Relaxed surfaces of MoO2In (P21/m)

Miller indices refer to the conventional cell with roughly a = 5.0 Å, b = 2.9 Å, c = 7.5 Å, beta = 103.1°. A slab's termination, or an adsorbate's site, needn't be the most stable one. Unless it was free, the lattice is the bulk crystal's, which may come from another functional.

A (001) slab (12 In, 12 Mo and 24 O atoms), relaxed in r2SCAN+rVV10 with the first 16 atoms held:
48
Lattice="5.8767 0 0 2.9383 5.0194 0 0 0 34.458" pbc="T T F"
O 3.673 2.117 14.563
O 6.611 2.117 14.563
O 5.142 4.622 14.908
O 8.08 4.622 14.908
Mo 2.204 2.707 15.885
Mo 5.142 2.707 15.885
Mo 0.735 0.677 16.025
Mo 3.673 0.677 16.025
O 3.673 3.781 17.002
O 6.611 3.781 17.002
O 2.204 1.266 17.347
O 5.142 1.266 17.347
In 3.673 3.791 19.288
In 6.611 3.791 19.288
In 2.204 1.285 19.895
In 5.142 1.285 19.895
O 0.736 0.513 7.392
O 3.675 0.513 7.392
O 2.205 2.991 7.818
O 5.144 2.991 7.818
Mo 2.206 1.069 8.674
Mo 5.144 1.069 8.674
Mo 3.675 4.015 8.783
Mo 6.613 4.015 8.783
O 3.675 2.09 9.8
O 6.613 2.09 9.8
O 5.144 4.591 10.123
O 8.082 4.591 10.123
In 3.673 2.089 12.047
In 6.611 2.089 12.047
In 5.142 4.601 12.587
In 8.081 4.601 12.587
O 3.674 3.811 21.825
O 6.612 3.811 21.825
O 2.205 1.298 22.176
O 5.143 1.298 22.176
Mo 5.143 4.399 23.151
Mo 8.081 4.399 23.151
Mo 3.674 2.37 23.29
Mo 6.612 2.37 23.29
O 0.736 0.448 24.262
O 3.674 0.448 24.262
O 2.205 2.956 24.605
O 5.143 2.956 24.605
In 0.738 0.432 26.498
In 3.677 0.432 26.498
In 2.207 2.945 27.815
In 5.145 2.945 27.815

A (12-1) slab (16 In, 16 Mo and 32 O atoms), relaxed in r2SCAN+rVV10:
64
Lattice="7.9982 0 0 3.8218 9.59 0 0 0 25.6504" pbc="T T F"
In 8.213 7.44 7.342
O 10.87 8.681 7.739
In 4.189 0.853 8.079
O 6.15 6.833 8.305
Mo 4.553 7.983 8.327
O 6.133 1.816 8.52
Mo 7.728 0.628 8.923
In 2.814 3.33 8.936
O 5.529 9.57 8.985
O 4.905 4.267 9.139
O 8.388 2.456 9.603
Mo 6.598 3.505 9.635
In 9.662 5.915 9.605
O 3.904 6.931 9.82
Mo 5.726 5.832 10.172
O 7.646 5.115 10.344
In 8.492 8.502 10.474
O 10.659 9.394 10.511
Mo 4.615 8.731 10.659
O 6.392 7.631 11.012
O 5.994 2.521 11.203
In 3.773 1.577 11.257
Mo 7.813 1.405 11.425
O 1.735 0.644 11.712
O 4.784 5.019 11.822
In 2.611 4.153 12.026
Mo 6.709 4.33 12.024
O 8.411 3.141 12.428
O 4.073 7.9 12.477
Mo 5.779 6.619 12.688
In 9.766 6.873 12.739
O 7.611 5.879 13.097
O 6.891 0.841 13.2
Mo 0.781 0.1 13.432
In 8.55 9.408 13.544
O 6.333 8.414 13.773
O 6.182 3.558 13.901
In 3.966 2.548 14.236
Mo 7.853 2.343 14.278
O 1.761 1.538 14.51
O 4.907 6.111 14.516
In 2.854 5.163 14.985
Mo 6.771 5.275 14.978
O 8.625 4.179 15.059
O 4.077 8.814 15.208
Mo 5.798 7.632 15.587
O 7.733 6.93 15.822
In 9.95 7.849 15.786
O 6.874 1.694 15.981
Mo 0.8 1.031 16.263
O 6.467 9.465 16.514
In 4.891 0.82 16.685
Mo 7.901 3.351 16.659
O 6.062 4.324 16.773
O 1.627 2.545 17.165
O 4.82 6.797 17.244
In 3.819 3.428 17.324
Mo 6.788 6.141 17.401
O 8.382 4.963 17.808
O 4.151 9.529 17.845
Mo 5.771 8.372 17.934
In 2.418 5.848 18.147
O 7.466 7.698 18.581
In 9.65 8.662 19.007

A (31-1) slab (16 In, 16 Mo and 32 O atoms), relaxed in r2SCAN+rVV10:
64
Lattice="8.0246 0 0 -3.7387 9.1939 0 0 0 26.2305" pbc="T T F"
In 4.631 1.378 6.186
O 7.366 0.094 6.793
O 2.562 2.164 6.87
Mo 0.95 1.12 7.206
In 5.769 3.673 7.803
In 0.673 7.928 7.765
O 0.171 2.609 8.159
O 3.745 4.433 8.284
O 2.636 7.105 8.302
O -1.815 9.057 8.348
Mo 4.225 8.356 8.395
Mo 2.064 3.422 8.562
In -0.954 5.888 9.256
In 4.981 1.204 9.491
Mo 1.014 1.217 9.622
O 1.137 4.858 9.696
O 4.771 6.891 9.701
O 7.198 0.232 9.81
O 2.887 2.153 9.846
Mo 3.042 5.646 9.761
In 6.186 3.444 11.011
In 0.121 8.118 11.023
Mo 2.145 3.673 11.082
O 4.053 4.423 11.097
O 2.282 7.136 11.073
O 0.404 2.412 11.175
O -2.128 9.143 11.17
Mo 4.106 8.07 11.388
Mo 3.179 5.813 12.36
In -0.794 5.73 12.537
O 2.628 2.27 12.646
O 1.37 4.745 12.634
O 5.06 6.739 12.622
O 6.938 0.223 12.652
In 4.8 1.274 12.66
Mo 0.815 1.051 12.768
Mo 4.242 8.157 13.842
O 0.079 2.563 14.006
O 3.67 4.538 14.029
O 2.514 7.023 14.043
O -1.952 9.024 14.111
Mo 1.946 3.374 14.191
In 5.918 3.537 14.174
In 0.239 8.04 14.165
Mo 1.051 1.348 15.395
O 1.173 4.862 15.396
O 4.891 6.779 15.395
O 7.311 0.118 15.498
O 2.948 2.144 15.515
Mo 3.064 5.782 15.592
In -0.935 5.795 15.716
In 5.068 1.087 15.931
Mo 2.007 3.556 16.646
Mo 4.141 7.844 16.826
O 0.327 2.557 16.881
O 2.163 7.137 16.87
O -2.296 9.1 16.873
O 3.895 4.377 17.06
In 6.316 3.316 17.404
In -0.323 8.267 17.426
Mo 3.141 5.879 18.007
O 1.537 4.821 18.329
O 4.754 6.893 18.42
In -0.556 5.621 19.021

A (102) slab (10 In, 10 Mo and 20 O atoms), relaxed in r2SCAN+rVV10 with the first 16 atoms held:
40
Lattice="2.9383 0 0 0 13.8024 0 0 0 27.974" pbc="T T F"
O 0.735 6.594 11.553
Mo 2.204 5.092 11.936
In 0.735 12.072 12.26
O 2.204 8.904 12.58
O 0.735 3.894 12.749
In 2.204 0.726 13.069
Mo 0.735 7.706 13.393
O 2.204 6.204 13.776
O 0.735 10.86 14.198
Mo 2.204 9.358 14.581
In 0.735 2.536 14.905
O 2.204 13.169 15.225
O 0.735 8.16 15.394
In 2.204 4.992 15.714
Mo 0.735 11.972 16.038
O 2.204 10.47 16.421
O 2.204 0.252 7.36
In 2.204 5.09 7.684
Mo 0.735 13.017 8.285
O 2.204 11.637 8.619
O 0.735 2.373 8.97
Mo 2.204 0.936 9.347
In 0.735 7.533 9.475
O 2.204 4.632 9.923
O 0.735 13.518 10.211
In 2.204 10.171 10.325
Mo 0.735 3.434 10.755
O 2.204 1.968 11.194
O 0.735 1.293 16.78
Mo 2.204 13.63 17.219
In 0.735 6.893 17.649
O 2.204 3.546 17.763
O 0.735 12.432 18.051
In 2.204 9.531 18.499
Mo 0.735 2.325 18.627
O 2.204 0.889 19.004
O 0.735 5.426 19.355
Mo 2.204 4.047 19.689
In 0.735 11.974 20.29
O 0.735 3.009 20.614

A (21-2) slab (24 In, 24 Mo and 48 O atoms), relaxed in r2SCAN+rVV10:
96
Lattice="7.7285 0 0 -3.4063 15.4014 0 0 0 26.0937" pbc="T T F"
In -0.197 4.579 6.516
In 1.964 12.28 6.516
O -0.169 6.498 7.583
O 1.992 14.198 7.583
O 2.338 1.058 7.834
O 4.499 8.758 7.834
In 2.42 3.484 7.932
In 4.581 11.185 7.932
Mo 5.911 7.462 8.028
Mo 0.344 15.163 8.028
O 5.008 5.782 8.463
O -0.56 13.482 8.463
O 7.383 0.559 8.729
O 1.815 8.26 8.729
Mo 3.516 7.233 8.826
Mo -2.052 14.934 8.826
In -0.406 2.764 9.063
In 1.755 10.464 9.063
O 2.203 5.655 9.238
O 4.364 13.355 9.238
O 4.628 0.632 9.526
O -0.939 8.332 9.526
Mo 0.56 6.876 9.611
Mo 2.721 14.577 9.611
In 4.592 3.106 10.077
In -0.975 10.806 10.077
O -0.513 5.2 10.26
Mo 5.676 6.633 10.251
O 1.648 12.9 10.26
Mo 0.108 14.333 10.251
O 1.867 0.22 10.609
O 4.028 7.921 10.609
In 1.846 2.561 11.117
Mo 2.68 6.379 11.115
In 4.007 10.261 11.117
Mo -2.887 14.079 11.115
O 4.479 5.218 11.201
O -1.089 12.919 11.201
O 6.743 0.054 11.36
O 1.176 7.755 11.36
Mo 0.26 6.009 11.922
Mo 2.421 13.71 11.922
O 1.835 4.734 12.008
O 3.996 12.435 12.008
In 6.76 2.268 12.139
In 1.193 9.969 12.139
O -1.485 7.062 12.223
O 0.676 14.763 12.223
O -0.995 4.521 12.908
O 1.166 12.222 12.908
In 4.056 1.614 12.997
In -1.511 9.315 12.997
O 3.413 6.849 13.123
O -2.154 14.55 13.123
Mo 4.989 5.574 13.209
Mo -0.578 13.275 13.209
O 4.073 3.829 13.771
O -1.494 11.529 13.771
O 0.77 6.365 13.93
O 2.931 14.066 13.93
In 1.245 1.321 14.018
Mo 2.569 5.205 14.017
In 3.406 9.021 14.018
Mo 4.73 12.905 14.017
O 1.22 3.663 14.523
O 3.381 11.363 14.523
Mo -0.428 4.951 14.88
O 5.761 6.385 14.871
Mo 1.733 12.652 14.88
O 0.194 14.086 14.871
In 6.223 0.776 15.055
In 0.655 8.476 15.055
Mo 4.688 4.708 15.52
Mo -0.879 12.409 15.52
O 6.188 3.252 15.606
O 0.621 10.952 15.606
O 3.046 5.929 15.893
O -2.522 13.63 15.893
In 3.496 1.118 16.076
In 5.657 8.819 16.076
Mo 1.733 4.35 16.305
Mo 3.894 12.051 16.305
O 3.434 3.325 16.403
O -2.134 11.026 16.403
O 0.242 5.802 16.666
O 2.403 13.503 16.666
Mo -0.664 4.124 17.103
Mo 1.497 11.825 17.103
In 0.665 0.401 17.2
In 2.826 8.102 17.2
O 0.747 2.827 17.299
O 2.908 10.527 17.299
O 5.417 5.089 17.549
O -0.15 12.789 17.549
In 5.427 7.006 18.62
In -0.141 14.706 18.62

A (10-3) slab (12 In, 12 Mo and 24 O atoms), relaxed in r2SCAN+rVV10 with the first 20 atoms held:
48
Lattice="2.9383 0 0 0 15.2169 0 0 0 30.4127" pbc="T T F"
In 2.204 4.231 12.475
O 2.204 13.837 12.627
O 0.735 7.35 12.988
In 0.735 1.74 13.14
O 0.735 11.463 13.526
Mo 0.735 9.314 13.583
Mo 2.204 7.465 14.43
O 2.204 5.315 14.487
In 2.204 15.039 14.874
O 2.204 9.428 15.026
O 0.735 2.941 15.387
In 0.735 12.548 15.539
O 0.735 7.054 15.926
Mo 0.735 4.905 15.982
Mo 2.204 3.056 16.83
O 2.204 0.906 16.886
In 2.204 10.63 17.273
O 2.204 5.019 17.425
O 0.735 13.749 17.786
In 0.735 8.139 17.938
In 2.204 13.737 7.41
O 2.204 3.32 7.648
O 0.735 0.855 8.257
In 0.735 10.819 8.519
Mo 0.735 2.856 8.799
Mo 2.204 0.977 9.728
O 2.204 14.044 9.696
In 0.735 5.73 10.086
In 2.204 8.484 10.188
O 2.204 2.927 10.287
O 0.735 11.727 10.591
O 0.735 0.584 11.196
Mo 0.735 13.69 11.183
O 2.204 9.712 12.073
Mo 2.204 11.845 12.05
Mo 0.735 0.517 18.349
O 0.735 2.674 18.324
O 2.204 11.755 19.202
Mo 2.204 13.891 19.241
In 2.204 5.894 19.546
O 2.204 0.67 19.789
O 0.735 9.355 20.131
In 0.735 3.019 20.618
O 0.735 13.472 20.589
Mo 0.735 11.366 20.658
Mo 2.204 9.498 21.606
O 2.204 11.418 22.111
O 0.735 8.904 22.7

A (10-2) slab (8 In, 8 Mo and 16 O atoms), relaxed in r2SCAN+rVV10:
32
Lattice="2.9383 0 0 0 11.0711 0 0 0 28.7971" pbc="T T F"
O 2.204 4.476 7.603
In 2.204 10.907 8.418
O 0.735 2.229 8.781
Mo 0.735 4.219 8.828
In 0.735 8.374 10.032
Mo 2.204 2.67 10.226
O 2.204 4.753 10.201
O 2.204 0.583 10.636
O 0.735 2.627 11.745
In 2.204 6.437 11.955
O 0.735 9.56 11.981
Mo 0.735 0.53 12.169
In 0.735 4.234 13.417
Mo 2.204 9.959 13.401
O 2.204 0.935 13.564
O 2.204 7.894 13.865
O 0.735 9.9 14.932
O 0.735 5.788 15.234
In 2.204 2.489 15.381
Mo 0.735 7.835 15.396
Mo 2.204 6.193 16.629
In 0.735 0.286 16.842
O 2.204 8.234 16.816
O 2.204 4.097 17.052
O 0.735 6.141 18.161
O 0.735 1.971 18.596
Mo 0.735 4.053 18.571
In 2.204 9.42 18.765
Mo 2.204 2.505 19.969
O 2.204 4.494 20.016
In 0.735 6.888 20.379
O 0.735 2.248 21.194

A (11-3) slab (14 In, 14 Mo and 28 O atoms), relaxed in r2SCAN+rVV10:
56
Lattice="5.8162 0 0 -0.0973 9.9245 0 0 0 26.3796" pbc="T T F"
In 0.047 5.416 7.189
O 4.169 3.349 7.405
In 2.947 6.266 7.37
O 1.202 3.123 7.567
O 1.268 0.562 7.911
O 4.192 0.32 8.025
Mo 5.411 1.833 7.961
Mo 2.837 1.863 7.973
In 1.289 8.483 8.851
In 4.261 8.241 9.241
O 2.869 5.011 9.27
O 5.753 4.783 9.414
Mo 4.172 3.387 9.486
Mo 1.582 3.428 9.638
O 5.75 2.034 9.869
O 2.891 1.849 9.98
O 1.288 6.794 10.949
In 5.785 0.116 11.255
Mo 2.56 5.218 11.331
O 4.253 6.53 11.308
In 2.752 9.833 11.329
Mo 0.059 5.25 11.438
O 4.223 3.873 11.501
O 1.306 3.628 11.701
O -0.071 8.473 12.912
Mo 1.184 6.816 13.003
O 2.795 8.256 12.995
In 4.275 2.063 13.053
In 1.395 1.815 13.326
O 2.778 5.547 13.385
Mo 4.389 6.987 13.376
O 5.644 5.33 13.468
O 4.364 0.25 14.679
O 1.448 0.006 14.879
Mo 5.514 8.553 14.942
Mo 3.013 8.585 15.049
In 5.702 3.763 15.124
In 2.821 3.97 15.051
O 1.32 7.273 15.072
O 4.285 7.008 15.43
O 2.78 2.03 16.399
O 5.736 1.844 16.51
Mo 4.088 0.45 16.742
Mo 1.498 0.491 16.893
O 5.636 9.02 16.965
In 1.312 5.562 17.138
O 2.704 8.792 17.11
In 4.284 5.32 17.529
Mo 0.259 2.045 18.419
Mo 2.834 2.015 18.406
O 1.478 3.558 18.354
O 4.403 3.316 18.468
O 4.468 0.755 18.813
O 1.501 0.529 18.975
In 2.626 7.537 19.01
In 5.526 8.386 19.191

A (11-2) slab (10 In, 10 Mo and 20 O atoms), relaxed in r2SCAN+rVV10:
40
Lattice="5.8162 0 0 1.3872 8.4072 0 0 0 25.2429" pbc="T T F"
In 1.588 4.353 6.9
O 1.291 0.106 8.212
O 5.635 8.272 8.214
O 4.155 2.92 8.285
O 1.323 2.634 8.405
Mo 2.938 1.315 8.536
Mo 5.468 1.348 8.51
In 2.746 6.405 8.83
In 5.591 5.814 9.027
Mo 4.134 2.558 10.326
O 5.716 1.177 10.419
O 2.815 0.944 10.465
Mo 1.537 2.606 10.599
O 5.714 3.939 10.596
O 2.868 4.174 10.587
In 1.319 7.361 11.402
In 4.232 7.135 11.557
O 4.244 2.507 12.407
O 1.387 2.197 12.625
Mo 2.614 3.826 12.596
Mo 5.928 3.806 12.647
O 1.339 5.434 12.618
O 4.298 5.124 12.836
In 4.31 0.497 13.686
In 1.407 0.27 13.841
O 2.827 3.692 14.646
Mo 1.188 5.026 14.644
O 5.673 3.457 14.656
O 2.826 6.454 14.824
O 5.727 6.687 14.778
Mo 4.408 5.073 14.917
In 2.951 1.818 16.216
In 5.796 1.226 16.413
Mo 3.074 6.283 16.733
Mo 5.604 6.316 16.706
O 1.402 4.998 16.838
O 4.387 4.712 16.957
O 1.435 7.525 17.03
O 4.294 7.766 17.028
In 1.138 3.278 18.343

A (10-3) slab (12 In, 12 Mo and 24 O atoms), relaxed in r2SCAN+rVV10 with the first 16 atoms held:
48
Lattice="2.9383 0 0 0 15.2169 0 0 0 28.6135" pbc="T T F"
O 0.735 11.759 12.088
In 0.735 6.149 12.24
O 0.735 0.655 12.627
Mo 0.735 13.723 12.684
Mo 2.204 11.873 13.531
O 2.204 9.724 13.588
In 2.204 4.231 13.974
O 2.204 13.837 14.126
O 0.735 7.35 14.487
In 0.735 1.74 14.639
O 0.735 11.463 15.026
Mo 0.735 9.314 15.083
Mo 2.204 7.465 15.93
O 2.204 5.315 15.987
In 2.204 15.039 16.373
O 2.204 9.428 16.525
O 0.735 8.159 6.505
In 0.735 1.365 7.363
O 0.735 5.259 7.36
Mo 0.735 7.184 7.893
Mo 2.204 5.319 8.784
O 2.204 3.205 8.862
In 2.204 13.605 8.884
O 2.204 7.428 9.325
O 0.735 0.935 9.692
In 0.735 10.935 9.928
Mo 0.735 2.888 10.338
O 0.735 4.989 10.303
Mo 2.204 1.033 11.164
O 2.204 14.119 11.167
In 2.204 8.664 11.42
O 2.204 2.993 11.782
O 0.735 2.978 16.831
In 0.735 12.524 17.194
O 0.735 7.068 17.447
Mo 0.735 4.937 17.45
O 2.204 0.981 18.31
Mo 2.204 3.083 18.275
In 2.204 10.253 18.686
O 2.204 5.036 18.922
O 0.735 13.76 19.289
In 0.735 7.583 19.729
Mo 0.735 0.651 19.83
O 0.735 2.765 19.752
Mo 2.204 14.003 20.72
O 2.204 0.712 21.254
In 2.204 4.605 21.25
O 2.204 13.028 22.109

A (111) slab (10 In, 10 Mo and 20 O atoms), relaxed in r2SCAN+rVV10 with the first 16 atoms held:
40
Lattice="5.8162 0 0 0.0243 8.0246 0 0 0 27.3017" pbc="T T F"
O 2.875 4.979 11.887
O 5.788 5.29 12.035
O 1.439 7.545 12.155
O 4.352 7.856 12.303
In 1.407 1.594 13.117
Mo 4.118 5.996 13.164
Mo 1.625 5.767 13.325
In 4.312 2.145 13.372
O 1.391 3.908 14.185
O 4.304 4.219 14.333
O 5.771 6.473 14.454
O 2.868 6.785 14.602
In 5.739 0.523 15.415
Mo 2.634 4.925 15.462
Mo 0.14 4.696 15.623
In 2.828 1.073 15.67
O 5.697 7.025 7.591
O 2.733 7.568 7.76
In 5.7 4.812 7.926
Mo 4.256 7.816 8.887
Mo 1.085 7.867 8.857
O 4.41 5.962 9.648
O 1.425 6.188 9.774
O 2.689 0.669 9.985
O 5.578 0.921 9.984
In 2.821 2.958 10.661
In 5.73 3.22 10.818
Mo 5.688 7.044 10.879
Mo 3.075 6.867 10.987
O 0.147 2.816 16.482
O 3.057 3.096 16.611
O 4.338 5.56 16.733
O 1.374 5.796 16.866
Mo 1.45 3.92 17.629
Mo 4.719 3.894 17.687
In 4.323 7.439 18.073
In 1.407 7.796 18.089
O 3.017 4.307 18.857
O 0.12 4.632 19.02
In 1.972 5.47 20.444

A (100) slab (6 In, 6 Mo and 12 O atoms), relaxed in r2SCAN+rVV10 with the first 8 atoms held:
24
Lattice="2.9383 0 0 0 7.4673 0 0 0 27.9535" pbc="T T F"
O 2.204 7.111 12.179
In 2.204 4.882 12.688
Mo 0.735 0.975 12.973
O 2.204 2.396 13.247
O 0.735 7.345 14.707
Mo 2.204 1.299 14.981
In 0.735 4.859 15.266
O 0.735 2.631 15.775
In 2.204 3.802 7.294
O 2.204 6.067 7.43
Mo 0.735 7.253 8.187
O 2.204 1.202 8.303
O 0.735 6.219 9.874
Mo 2.204 0.215 10.16
In 0.735 3.77 10.171
O 0.735 1.55 10.902
O 2.204 0.725 17.051
Mo 0.735 2.06 17.793
In 2.204 5.972 17.782
O 2.204 3.522 18.08
O 0.735 1.072 19.65
Mo 2.204 2.488 19.767
O 0.735 3.675 20.523
In 0.735 5.94 20.66

A (111) slab (10 In, 10 Mo and 20 O atoms), relaxed in r2SCAN+rVV10:
40
Lattice="5.8162 0 0 0.0243 8.0246 0 0 0 26.4883" pbc="T T F"
O 5.683 7.841 7.589
O 2.757 7.554 7.751
In 4.411 4.127 8.245
In 1.505 4.439 8.242
Mo 1.204 7.941 8.816
Mo 4.216 7.948 8.963
O 4.412 6.033 9.59
O 1.473 6.213 9.767
O 5.642 0.964 9.983
O 2.711 0.741 10.055
In 2.843 2.997 10.773
In 5.767 3.241 10.908
Mo 5.706 7.07 10.852
Mo 3.099 6.902 11.003
O 2.871 5.022 11.87
O 5.781 5.33 12.021
O 1.457 7.579 12.181
O 4.395 7.818 12.318
In 1.405 1.757 13.193
Mo 4.117 5.946 13.18
In 4.314 1.982 13.296
Mo 1.626 5.818 13.308
O 1.348 3.946 14.171
O 4.286 4.184 14.308
O 5.779 6.434 14.468
O 2.872 6.741 14.618
Mo 2.644 4.862 15.485
In 5.768 0.498 15.58
Mo 0.037 4.694 15.636
In 2.875 0.742 15.715
O 3.008 2.998 16.434
O 0.077 2.775 16.506
O 4.27 5.551 16.721
O 1.331 5.731 16.898
Mo 1.527 3.815 17.525
Mo 4.539 3.823 17.672
In 4.238 7.325 18.246
In 1.332 7.637 18.243
O 2.987 4.21 18.738
O 0.061 3.923 18.9

A (20-1) slab (10 In, 10 Mo and 20 O atoms), relaxed in r2SCAN+rVV10 with the first 14 atoms held:
40
Lattice="2.9383 0 0 0 14.638 0 0 0 26.9785" pbc="T T F"
O 0.735 7.846 11.942
O 2.204 0.87 11.975
In 0.735 10.116 12.207
In 2.204 3.4 12.278
O 2.204 5.67 12.543
O 0.735 12.647 12.51
Mo 2.204 13.894 13.243
Mo 0.735 6.661 13.736
O 0.735 0.246 14.436
O 2.204 7.908 14.469
In 0.735 2.517 14.701
In 2.204 10.438 14.772
O 0.735 5.047 15.004
O 2.204 12.709 15.037
In 2.204 4.127 6.794
O 0.735 14.474 7.146
O 2.204 6.157 7.691
Mo 2.204 14.336 8.346
Mo 0.735 7.052 8.796
O 0.735 0.674 9.444
O 2.204 8.356 9.358
In 2.204 11.04 9.401
In 0.735 3.122 9.524
O 0.735 5.529 10.056
O 2.204 13.267 10.133
Mo 2.204 6.825 10.802
Mo 0.735 14.251 11.269
Mo 2.204 6.304 15.709
Mo 0.735 13.729 16.177
O 0.735 7.288 16.845
O 2.204 0.388 16.922
In 2.204 2.795 17.455
O 2.204 5.243 17.535
In 0.735 9.515 17.578
O 0.735 12.199 17.621
Mo 2.204 13.503 18.183
Mo 0.735 6.218 18.633
O 0.735 14.398 19.287
O 2.204 6.081 19.833
In 0.735 1.79 20.185

A (101) slab (8 In, 8 Mo and 16 O atoms), relaxed in r2SCAN+rVV10:
32
Lattice="2.9383 0 0 0 9.8964 0 0 0 28.1598" pbc="T T F"
O 2.204 0.588 7.389
In 0.735 3.352 7.439
O 2.204 7.781 7.921
Mo 0.735 9.195 7.988
In 2.204 5.808 9.025
O 0.735 2.197 9.395
Mo 2.204 0.657 9.475
O 0.735 9.15 9.971
O 2.204 4.135 10.985
In 0.735 7.172 11.37
O 2.204 1.232 11.496
Mo 0.735 2.776 11.471
Mo 2.204 4.06 13.042
In 2.204 9.294 13
O 0.735 5.596 13.057
O 0.735 2.691 13.515
O 2.204 7.521 14.645
O 2.204 4.615 15.103
Mo 0.735 6.151 15.118
In 0.735 0.918 15.16
Mo 2.204 7.436 16.689
O 0.735 8.979 16.664
In 2.204 3.039 16.79
O 0.735 6.077 17.174
O 2.204 1.062 18.188
Mo 0.735 9.555 18.685
O 2.204 8.014 18.765
In 0.735 4.403 19.135
Mo 2.204 1.017 20.171
O 0.735 2.43 20.239
In 2.204 6.86 20.721
O 0.735 9.624 20.771

A (110) slab (10 In, 10 Mo and 20 O atoms), relaxed in r2SCAN+rVV10 with the first 14 atoms held:
40
Lattice="5.8162 0 0 -1.4601 7.3232 0 0 0 27.2413" pbc="T T F"
O 1.415 0.645 12.065
O 4.328 0.987 12.108
In 1.407 2.916 12.327
In 4.312 3.519 12.396
O 1.391 5.448 12.615
O 4.304 5.79 12.658
Mo 2.634 6.815 13.508
Mo 0.14 6.648 13.733
O -0.069 0.349 14.583
O 2.843 0.691 14.626
In -0.078 2.62 14.845
In 2.828 3.223 14.914
O -0.093 5.152 15.134
O 2.819 5.494 15.176
In 0.221 4.841 6.67
O 4.307 6.168 7.713
O 1.246 6.437 7.83
Mo -0.369 7.236 8.845
Mo 2.871 7.164 8.844
O 2.741 1.012 9.529
In 2.822 3.397 9.512
O -0.224 1.277 9.608
In -0.094 3.575 9.625
O 2.906 5.678 10.179
O -0.053 5.923 10.239
Mo 4.18 7.076 11.021
Mo 1.597 6.956 11.175
Mo 1.177 6.507 16.067
Mo 4.411 6.386 16.22
O 4.287 0.216 17.003
O 1.329 0.462 17.062
In 4.328 2.564 17.616
O 4.459 4.863 17.633
In 1.412 2.742 17.729
O 1.494 5.127 17.712
Mo 3.143 6.226 18.396
Mo -0.096 6.298 18.397
O 1.529 7.025 19.411
O 4.284 7.294 19.528
In 4.013 1.298 20.571

A (11-1) slab (10 In, 10 Mo and 20 O atoms), relaxed in r2SCAN+rVV10:
40
Lattice="5.8162 0 0 -2.9445 7.4649 0 0 0 25.6398" pbc="T T F"
In 1.347 3.518 7.382
In 4.262 3.141 7.453
O -1.567 5.478 7.492
O 1.303 5.721 7.528
Mo -0.341 6.835 8.18
Mo 2.903 6.819 8.206
O 4.237 0.638 8.436
O 1.309 0.941 8.442
O -0.047 6.08 9.946
O 2.898 5.849 9.95
In 2.852 3.45 10.219
In -0.045 3.64 10.194
Mo -1.621 7.438 10.266
Mo 1.589 7.394 10.476
O 2.897 1.23 10.928
O 0.027 1.471 10.919
O 1.392 6.478 12.341
O -1.53 6.825 12.266
Mo 5.573 0.582 12.756
In -1.507 4.496 12.763
Mo 3.091 0.56 12.884
In 1.409 4.111 12.877
O 4.327 2.129 13.299
O 1.433 1.782 13.373
O -0.124 7.136 14.721
O 2.822 7.377 14.712
Mo 4.13 1.213 15.164
Mo 1.524 1.169 15.373
In -0.052 4.967 15.446
In 2.867 5.157 15.421
O -0.05 2.527 15.694
O 2.821 2.758 15.689
O 1.538 0.201 17.197
O 4.426 0.504 17.204
Mo 2.816 1.788 17.433
Mo 0.243 1.772 17.46
O 4.416 2.886 18.111
O 1.47 3.129 18.148
In 1.457 5.466 18.187
In -1.444 5.089 18.258

A (110) slab (10 In, 10 Mo and 20 O atoms), relaxed in r2SCAN+rVV10 with the first 14 atoms held:
40
Lattice="5.8162 0 0 -1.4601 7.3232 0 0 0 26.9532" pbc="T T F"
O 1.415 0.645 12.065
O 4.328 0.987 12.108
In 1.407 2.916 12.327
In 4.312 3.519 12.396
O 1.391 5.448 12.615
O 4.304 5.79 12.658
Mo 2.634 6.815 13.508
Mo 0.14 6.648 13.733
O -0.069 0.349 14.583
O 2.843 0.691 14.626
In -0.078 2.62 14.845
In 2.828 3.223 14.914
O -0.093 5.152 15.134
O 2.819 5.494 15.176
In 1.288 4.42 6.943
In 4.2 4.012 6.953
O 4.19 6.097 7.76
O 1.241 6.408 7.836
Mo -0.421 7.206 8.828
Mo 2.819 7.18 8.853
O 2.677 1.019 9.51
O -0.238 1.274 9.592
In 2.803 3.332 9.66
In -0.092 3.583 9.706
O 2.913 5.676 10.18
O -0.049 5.909 10.232
Mo 4.183 7.072 11.023
Mo 1.604 6.957 11.161
Mo 1.187 6.506 16.044
Mo 4.399 6.389 16.237
O 4.288 0.254 16.957
O 1.334 0.456 17.05
O 1.568 5.075 17.632
In 4.326 2.582 17.695
In 1.43 2.654 17.755
O 4.428 4.91 17.755
Mo 0.066 6.235 18.319
Mo 3.057 6.313 18.424
O 1.51 7.033 19.325
O 4.382 6.871 19.534

A (001) slab (6 In, 6 Mo and 12 O atoms), relaxed in r2SCAN+rVV10:
24
Lattice="2.9383 0 0 0 5.0194 0 0 0 35.7927" pbc="T T F"
In 0.735 1.466 7.444
O 2.204 4.629 9.207
O 0.735 2.076 9.581
Mo 0.735 4.003 10.537
Mo 2.204 1.014 10.705
O 2.204 2.931 11.66
O 0.735 0.405 12.017
In 2.204 2.926 13.957
In 0.735 0.411 14.563
O 2.204 2.903 16.504
O 0.735 0.398 16.848
Mo 0.735 2.31 17.828
Mo 2.204 4.345 17.965
O 2.204 1.237 18.944
O 0.735 3.752 19.288
In 2.204 1.225 21.23
In 0.735 3.729 21.836
O 2.204 1.23 23.775
O 0.735 3.724 24.132
Mo 0.735 0.622 25.088
Mo 2.204 2.652 25.256
O 2.204 4.579 26.211
O 0.735 2.026 26.586
In 2.204 0.17 28.349
